Relaxed structures from a DFT study of the reaction Mo((CH3)3CN)2(N(CH3)2)2* → Mo((CH3)3CN)2(CH3NCH2)(N(CH3)2)* + H* on Mo(110) precovered with 3.4 C2H5 per nm²

They can include metastable forms and reference structures, such as a clean host or a free molecule. Learned potentials proposed many of the starting structures, and made any amorphous part.

A slab (C12H30Mo100), relaxed in rev-vdW-DF2 with the first 50 atoms held:
142
Lattice="13.6343 0 0 -4.5448 12.8545 0 0 0 25" pbc="T T F"
Mo 0 0 6
Mo 2.727 0 6
Mo 5.454 0 6
Mo 8.181 0 6
Mo 10.907 0 6
Mo -0.909 2.571 6
Mo 1.818 2.571 6
Mo 4.545 2.571 6
Mo 7.272 2.571 6
Mo 9.998 2.571 6
Mo -1.818 5.142 6
Mo 0.909 5.142 6
Mo 3.636 5.142 6
Mo 6.363 5.142 6
Mo 9.089 5.142 6
Mo -2.727 7.713 6
Mo 0 7.713 6
Mo 2.727 7.713 6
Mo 5.454 7.713 6
Mo 8.181 7.713 6
Mo -3.636 10.284 6
Mo -0.909 10.284 6
Mo 1.818 10.284 6
Mo 4.545 10.284 6
Mo 7.272 10.284 6
Mo 0.909 1.286 8.226
Mo 3.636 1.286 8.226
Mo 6.363 1.286 8.226
Mo 9.089 1.286 8.226
Mo 11.816 1.286 8.226
Mo 0 3.856 8.226
Mo 2.727 3.856 8.226
Mo 5.454 3.856 8.226
Mo 8.181 3.856 8.226
Mo 10.907 3.856 8.226
Mo -0.909 6.427 8.226
Mo 1.818 6.427 8.226
Mo 4.545 6.427 8.226
Mo 7.272 6.427 8.226
Mo 9.999 6.427 8.226
Mo -1.818 8.998 8.226
Mo 0.909 8.998 8.226
Mo 3.636 8.998 8.226
Mo 6.363 8.998 8.226
Mo 9.089 8.998 8.226
Mo -2.727 11.569 8.226
Mo 0 11.569 8.226
Mo 2.727 11.569 8.226
Mo 5.454 11.569 8.226
Mo 8.181 11.569 8.226
Mo 7.284 2.557 10.442
Mo 9.986 2.561 10.437
Mo -0.003 7.717 10.44
Mo 5.437 7.724 10.445
Mo -3.634 10.274 10.45
Mo 1.822 10.302 10.426
Mo 0.024 0.005 10.469
Mo 2.721 0.011 10.452
Mo 5.459 0.003 10.454
Mo 8.185 -0.001 10.458
Mo 10.907 0.003 10.451
Mo -0.894 2.573 10.462
Mo 1.819 2.569 10.472
Mo 4.551 2.582 10.452
Mo 0.9 5.147 10.491
Mo 3.63 5.147 10.465
Mo 6.358 5.143 10.467
Mo 9.093 5.134 10.462
Mo 11.807 5.148 10.454
Mo -2.715 7.71 10.473
Mo 2.731 7.704 10.475
Mo 8.175 7.705 10.453
Mo -0.914 10.285 10.464
Mo 4.539 10.289 10.456
Mo 7.271 10.284 10.454
Mo 3.672 1.24 12.585
Mo 6.371 1.29 12.595
Mo 9.089 1.301 12.606
Mo 11.806 1.259 12.562
Mo 0.017 3.846 12.64
Mo 5.502 3.812 12.567
Mo 10.974 3.826 12.598
Mo 2.701 3.942 12.622
Mo 8.246 3.854 12.63
Mo 1.787 6.505 12.642
Mo 7.222 6.482 12.58
Mo -1.886 9.027 12.634
Mo 0.883 9.007 12.595
Mo 3.66 9.019 12.563
Mo 6.357 9.007 12.601
Mo 9.052 9.061 12.611
Mo 0.071 11.516 12.569
Mo 2.74 11.579 12.603
Mo 5.434 11.574 12.602
Mo 8.114 11.6 12.574
Mo 0.944 1.268 12.71
Mo -0.933 6.434 12.681
Mo 4.549 6.394 12.727
Mo 9.929 6.425 12.656
Mo -2.727 11.562 12.668
C 8.41 5.623 14.344
C 2.27 0.517 14.415
C -1.253 4.517 14.43
C 4.343 4.663 14.361
C 0.679 7.484 14.41
C -3.073 9.739 14.452
H 3.278 0.998 14.644
H 0.328 1.647 14.647
H 3.351 4.169 14.639
H 11.292 4.179 14.577
H -1.386 5.628 14.604
H 7.435 6.121 14.648
H -0.423 7.251 14.574
H 0.631 8.625 14.569
H 9.513 9.296 14.622
H -3.323 10.828 14.622
H 5.107 3.883 14.673
H 8.261 4.538 14.653
H 10.439 6.621 14.659
H 4.377 6.914 14.742
H -2.105 12.322 14.747
C 4.545 5.893 15.244
C 9.517 6.223 15.21
C 1.185 1.173 15.252
H 0.543 4.035 15.613
H 1.68 5.923 15.587
C -0.552 3.992 15.7
H 5.56 5.929 15.658
C 1.405 6.986 15.671
H -2.04 8.223 15.677
C -2.249 9.304 15.681
H -1.281 9.828 15.697
H 9.152 7.098 15.766
H 2.32 7.572 15.829
H 0.659 0.444 15.887
H 1.564 2.007 15.858
H -0.839 2.948 15.887
H 9.94 5.486 15.911
H 3.822 5.931 16.072
H -0.838 4.583 16.59
H 0.772 7.093 16.571
H -2.776 9.535 16.625
